Relaxed surfaces of BaLaZnBiO6 (Pc)

Miller indices refer to the conventional cell with roughly a = 5.9 Å, b = 5.9 Å, c = 10.2 Å, beta = 125.2°. A slab's termination, or an adsorbate's site, needn't be the most stable one. Unless it was free, the lattice is the bulk crystal's, which may come from another functional.

A (011) slab (6 Ba, 6 Bi, 6 La, 36 O and 6 Zn atoms), relaxed in r2SCAN with the first 22 atoms held:
60
Lattice="5.8253 0 0 -0.0188 10.0997 0 0 0 30.082" pbc="T T F"
Zn 2.899 9.368 12.608
Zn -0.004 4.375 12.687
O 1.75 5.354 13.392
O 0.308 2.576 13.689
O 4.303 0.415 13.786
Ba 0.014 7.683 13.782
Ba 2.936 2.726 13.91
O 3.211 7.845 13.994
O 1.374 9.975 13.977
O 4.635 5.017 14.288
Bi 2.919 6.027 15.008
Bi 0.015 1.036 15.09
O 1.381 7.065 16.012
La 2.838 9.294 15.994
O 4.672 2.353 16.242
O 2.351 4.347 16.186
O 1.732 1.397 16.277
O 5.254 9.484 16.307
La 5.76 4.584 16.466
O 4.296 6.713 16.462
Zn 2.918 2.71 17.395
Zn -0.004 7.817 17.474
O 1.62 2.05 8.481
Zn 0.274 0.818 8.598
Ba 0.03 4.376 8.846
O 0.368 9.103 8.768
Ba 3.015 9.146 9.102
O 3.294 4.279 9.224
O 1.381 6.439 9.349
O 4.218 6.955 9.339
O 4.52 1.412 9.461
Bi 2.849 2.542 10.149
Bi 0.044 7.648 10.305
O 1.238 3.532 11.134
La 2.911 5.805 11.094
O 2.284 0.835 11.273
O 1.768 8.098 11.482
O 4.718 9.045 11.459
La 5.708 1.172 11.708
O 4.212 3.15 11.707
O 5.302 6.042 11.674
O 1.722 8.728 18.209
Ba 0.027 1.086 18.532
Ba 2.886 6.108 18.496
O 0.273 5.994 18.587
O 3.204 1.129 18.728
O 4.274 3.845 18.715
O 1.387 3.348 18.852
O 4.601 8.431 19.044
Bi 2.875 9.415 19.803
Bi 0.037 4.507 20.055
O 1.31 0.252 20.73
La 2.967 2.502 20.679
O 2.241 7.673 20.97
La 5.753 8.364 21.105
O 4.204 0.03 21.219
O 5.16 2.991 21.197
O 1.895 4.626 21.223
O 4.893 6.082 21.255
Zn 3.043 6.046 21.544

A (010) slab (4 Ba, 4 Bi, 4 La, 24 O and 4 Zn atoms), relaxed in r2SCAN:
40
Lattice="5.8253 0 0 -0.0188 8.2 0 0 0 27.0943" pbc="T T F"
O 4.712 5.858 8.008
O 4.814 2.399 8.269
Ba 5.822 0.126 8.685
O 3.063 0.004 9.028
O 2.367 4.057 9.04
Bi 3.021 6.075 9.105
Zn 3.135 2.143 9.19
La 5.791 4.053 9.338
O 1.291 6.413 10.246
O 1.287 1.73 10.407
O 4.142 5.971 10.819
O 4.08 2.081 10.978
La 2.803 8.182 11.681
O 0.229 4.07 11.828
Bi 5.819 1.99 12.124
Zn 5.792 6.125 12.121
Ba 2.906 4.063 12.221
O 5.273 8.13 12.179
O 1.741 1.596 13.234
O 1.782 6.493 13.185
O 4.704 2.393 13.91
O 4.644 5.696 13.86
O 2.37 4.03 14.915
Ba -0.016 8.162 14.874
Zn 2.889 2.025 14.973
Bi 2.897 6.09 14.97
O 3.132 8.17 15.266
La 5.725 4.082 15.413
O 1.158 6.181 16.116
O 1.239 1.871 16.275
O 4.19 5.83 16.687
O 4.213 2.313 16.849
La 2.869 8.153 17.756
Zn 0.213 6.243 17.904
Bi 0.118 1.975 17.989
O 0.141 4.104 18.066
O 5.27 8.157 18.054
Ba 2.9 4.226 18.41
O 1.892 6.499 18.825
O 1.808 1.758 19.086

A (011) slab (12 Ba, 12 Bi, 12 La, 72 O and 12 Zn atoms), relaxed in r2SCAN with the first 44 atoms held:
120
Lattice="10.0997 0 0 0.0217 11.6505 0 0 0 30.1613" pbc="T T F"
Zn 9.373 2.909 12.687
Zn 9.384 8.734 12.687
Zn 4.386 5.822 12.766
Zn 4.396 11.647 12.766
O 5.361 4.066 13.472
O 5.372 9.891 13.472
O 2.586 5.512 13.768
O 2.597 11.338 13.768
O 0.418 1.522 13.865
Ba 7.694 5.797 13.861
O 0.429 7.347 13.865
Ba 7.705 11.622 13.861
Ba 2.731 2.884 13.989
Ba 2.742 8.71 13.989
O 7.85 2.599 14.073
O 9.983 4.433 14.056
O 7.861 8.425 14.073
O 9.994 10.258 14.056
O 5.019 1.181 14.367
O 5.03 7.006 14.367
Bi 6.032 2.895 15.087
Bi 6.043 8.721 15.087
Bi 1.046 5.808 15.169
Bi 1.057 11.633 15.169
La 9.299 2.97 16.073
O 7.074 4.432 16.091
La 9.31 8.795 16.073
O 7.085 10.257 16.091
O 2.355 1.149 16.321
O 4.354 3.466 16.265
O 2.366 6.974 16.321
O 4.364 9.292 16.265
O 9.485 0.554 16.386
O 1.405 4.091 16.356
O 9.496 6.379 16.386
O 1.415 9.916 16.356
La 4.584 0.056 16.546
O 6.715 1.517 16.542
La 4.595 5.882 16.546
O 6.726 7.342 16.542
Zn 2.715 2.903 17.474
Zn 2.726 8.728 17.474
Zn 7.828 5.815 17.553
Zn 7.839 11.64 17.553
Zn 5.856 2.757 8.517
O 1.952 9.847 8.527
O 2.004 4.101 8.555
Zn 0.785 5.481 8.728
Zn 0.832 11.282 8.719
O 9.057 5.288 8.757
O 9.112 11.171 8.802
Ba 4.283 11.273 8.844
O 4.143 2.22 8.915
O 7.1 1.497 9.01
Ba 4.282 5.979 9.073
Ba 9.35 2.677 9.191
Ba 9.16 8.554 9.173
O 6.267 4.378 9.317
O 6.925 7.324 9.331
O 4.3 8.484 9.345
O 6.446 10.186 9.424
O 1.462 7.025 9.542
O 1.466 1.18 9.569
Bi 2.593 2.883 10.173
Bi 7.644 5.698 10.301
Bi 2.509 8.748 10.276
Bi 7.661 11.546 10.311
O 3.698 4.39 11.11
O 3.445 10.395 11.23
O 0.876 3.483 11.322
La 5.865 8.699 11.285
O 0.787 9.317 11.322
O 9.004 1.08 11.397
O 8.047 3.959 11.427
O 9.028 6.832 11.441
La 5.81 2.93 11.537
O 8.095 9.823 11.506
O 6.057 0.568 11.601
O 6.007 6.229 11.618
O 3.292 1.608 11.7
O 3.193 7.333 11.713
La 1.174 0.073 11.885
La 1.128 5.887 11.893
O 8.833 4.08 18.143
O 8.758 9.855 18.182
O 3.945 7.277 18.474
O 5.971 11.292 18.457
O 3.862 1.484 18.639
O 6.037 5.497 18.586
Ba 6.112 8.727 18.606
O 1.162 2.581 18.722
O 3.322 4.475 18.715
Ba 1.123 5.872 18.688
Ba 1.106 11.632 18.708
O 1.14 8.504 18.83
Ba 6.132 2.851 18.935
O 3.374 10.2 18.863
O 8.48 1.178 19.069
O 8.435 7.034 19.079
Bi 9.493 2.958 19.825
Bi 9.362 8.771 19.887
Bi 4.485 5.79 20.023
Bi 4.54 11.567 20.055
La 2.584 2.862 20.719
O 0.415 4.49 20.757
O 0.19 10.346 20.826
O 7.817 3.593 20.858
La 2.4 8.853 20.856
O 6.052 0.832 21.044
O 2.935 6.675 21.016
O 7.613 9.488 20.951
O 2.866 0.55 21.057
O 4.567 4.033 21.071
La 8.271 0.199 21.227
O 0.074 1.604 21.215
La 8.288 5.798 21.154
O 6.069 6.802 21.204
O 10.036 7.443 21.297
O 4.585 9.725 21.274
Zn 6.039 8.628 21.605

A (10-2) slab (12 Ba, 12 Bi, 12 La, 72 O and 12 Zn atoms), relaxed in r2SCAN with the first 44 atoms held:
120
Lattice="10.0694 0 0 0 11.7923 0 0 0 30.0314" pbc="T T F"
Zn 5.061 1.425 12.644
Zn 0.026 4.471 12.644
Zn 5.061 7.321 12.644
Zn 0.026 10.367 12.644
O 3.075 1.399 13.363
O 8.109 4.497 13.363
O 3.075 7.296 13.363
O 8.109 10.393 13.363
Ba 8.439 1.395 13.847
Ba 3.404 4.501 13.847
Ba 8.439 7.291 13.847
Ba 3.404 10.397 13.847
O 0.632 2.845 13.913
O 5.666 3.051 13.913
O 0.632 8.741 13.913
O 5.666 8.947 13.913
O 5.767 0.281 14.295
O 0.732 5.615 14.295
O 5.767 6.177 14.295
O 0.732 11.511 14.295
Bi 1.734 1.424 15.016
Bi 6.769 4.472 15.016
Bi 1.734 7.32 15.016
Bi 6.769 10.369 15.016
O 7.806 2.891 15.968
O 2.771 3.005 15.968
O 7.806 8.787 15.968
O 2.771 8.901 15.968
O 3.055 0.249 16.182
La 5.03 1.765 16.156
La 10.065 4.131 16.156
O 8.09 5.647 16.182
O 3.055 6.145 16.182
La 5.03 7.661 16.156
La 10.065 10.027 16.156
O 8.09 11.543 16.182
O 0.219 1.662 16.455
O 5.254 4.234 16.455
O 0.219 7.558 16.455
O 5.254 10.131 16.455
Zn 8.442 1.425 17.388
Zn 3.407 4.471 17.388
Zn 8.442 7.321 17.388
Zn 3.407 10.367 17.388
O 9.717 7.013 8.472
Zn 1.416 7.452 8.515
Zn 6.451 10.236 8.515
O 4.682 10.675 8.472
Ba 4.693 1.709 8.871
Ba 9.727 4.187 8.871
O 9.867 1.468 8.969
O 4.833 4.428 8.969
O 7.225 8.633 9.05
O 2.19 9.055 9.05
Ba 5.165 7 9.069
Ba 0.131 10.688 9.069
O 7.163 2.764 9.301
O 2.128 3.132 9.301
O 2.451 0.255 9.649
O 7.486 5.641 9.649
O 2.521 6.322 9.561
O 7.556 11.367 9.561
Bi 8.484 7.322 10.202
Bi 3.45 10.366 10.202
Bi 8.332 1.407 10.296
Bi 3.298 4.489 10.296
O 4.44 8.699 11.027
O 9.475 8.99 11.027
O 4.334 2.797 11.247
O 9.369 3.1 11.247
La 1.544 1.814 11.269
La 6.578 4.082 11.269
O 9.701 0.233 11.525
O 4.667 5.663 11.525
O 9.782 6.271 11.515
La 1.675 7.675 11.504
La 6.71 10.013 11.504
O 4.747 11.417 11.515
O 6.952 7.635 11.702
O 1.918 10.053 11.702
O 6.911 1.516 11.806
O 1.876 4.381 11.806
O 6.495 7.237 18.12
O 1.46 10.451 18.12
O 6.446 1.472 18.166
O 1.412 4.424 18.166
Ba 1.793 1.459 18.426
Ba 6.828 4.437 18.426
Ba 1.757 7.224 18.601
Ba 6.791 10.464 18.601
O 4.04 8.791 18.729
O 9.074 8.897 18.729
O 4.032 2.933 18.87
O 9.067 2.964 18.87
O 9.255 0.255 18.986
O 4.22 5.641 18.986
O 9.097 6.049 19.251
O 4.062 11.64 19.251
Bi 5.248 7.306 19.813
Bi 0.213 10.382 19.813
Bi 5.166 1.518 19.934
Bi 0.131 4.378 19.934
O 1.313 8.835 20.609
O 6.347 8.854 20.609
O 1.429 2.858 20.705
O 6.463 3.038 20.705
La 8.432 1.467 20.833
La 3.397 4.429 20.833
La 8.463 7.883 20.803
La 3.428 9.805 20.803
O 6.495 0.278 20.853
O 1.46 5.618 20.853
O 6.633 6.169 21.058
O 1.598 11.52 21.058
O 3.796 7.415 21.218
O 8.831 10.273 21.218
Zn 2.28 1.355 21.515
Zn 7.315 4.541 21.515
O 3.97 2.093 21.638
O 9.005 3.803 21.638

A (111) slab (8 Ba, 8 Bi, 8 La, 48 O and 8 Zn atoms), relaxed in r2SCAN with the first 32 atoms held:
80
Lattice="8.2884 0 0 -0.1135 11.6493 0 0 0 27.2519" pbc="T T F"
La 0.931 2.268 12.031
O 1.04 4.928 11.958
Ba 5.164 2.129 12.192
Zn 3.17 4.987 12.242
Bi 7.237 5.041 12.208
O 0.997 10.276 12.233
Zn 3.044 10.861 12.193
La 1.288 7.802 12.319
Ba 5.22 7.875 12.27
Bi 7.252 10.815 12.257
O 5.159 11.114 12.372
O 5.195 5.041 12.77
O 7.781 0.885 13.442
O 2.752 3.26 13.414
O 7.619 6.784 13.368
O 3.228 9.178 13.518
O 2.783 6.387 13.734
O 3.106 0.375 13.92
O 7.394 3.761 13.887
O 6.881 9.643 13.982
O 5.235 1.984 14.875
La 5.012 10.974 14.948
Bi 3.143 2.098 15.124
Zn 7.239 7.917 15.11
Ba 0.956 10.835 15.109
Zn 7.365 2.044 15.159
Ba 1.125 4.931 15.187
La 5.482 4.859 15.236
O 5.192 7.332 15.15
Bi 3.158 7.872 15.174
O 1.065 8.171 15.289
O 1.101 2.098 15.687
O 3.07 6.053 8.094
O 3.226 0.11 8.187
O 6.856 3.91 8.277
O 7.04 9.723 8.307
Ba 0.883 4.914 9.127
La 5.234 5.104 9.072
O 5.16 7.724 9.079
Bi 3.195 1.787 9.311
O 1.123 2.255 9.345
Zn 7.11 2.29 9.328
Bi 3.094 7.69 9.309
Ba 0.935 10.688 9.268
La 5.352 10.656 9.324
O 5.291 1.476 9.42
Zn 7.193 8.087 9.387
O 0.998 7.868 9.612
O 3.545 3.684 10.174
O 3.318 9.519 10.349
O 6.964 6.206 10.418
O 7.502 0.454 10.559
O 3.166 6.612 11.049
O 6.94 9.236 10.987
O 2.814 0.89 11.129
O 7.218 3.311 11.051
O 3.489 3.88 16.148
O 6.98 0.342 16.171
O 7.36 6.236 16.225
O 3.558 9.616 16.243
O 6.999 3.487 16.746
O 3.308 0.823 16.908
O 2.849 6.669 16.987
O 7.18 9.181 17.062
Zn 3.136 4.846 17.941
Zn 3.154 10.693 17.945
O 0.966 10.902 17.873
Bi 7.307 5.234 18.021
La 1.049 8.177 17.969
Bi 7.169 11.083 17.99
La 1.287 2.118 18.125
O 0.983 4.616 18.06
O 5.222 5.21 18.097
Ba 5.194 2.179 18.255
Ba 5.049 8.014 18.293
O 5.18 10.883 18.473
O 2.786 9.096 18.942
O 3.017 3.216 18.967
O 7.578 1.181 19.053
O 7.587 6.931 19.116
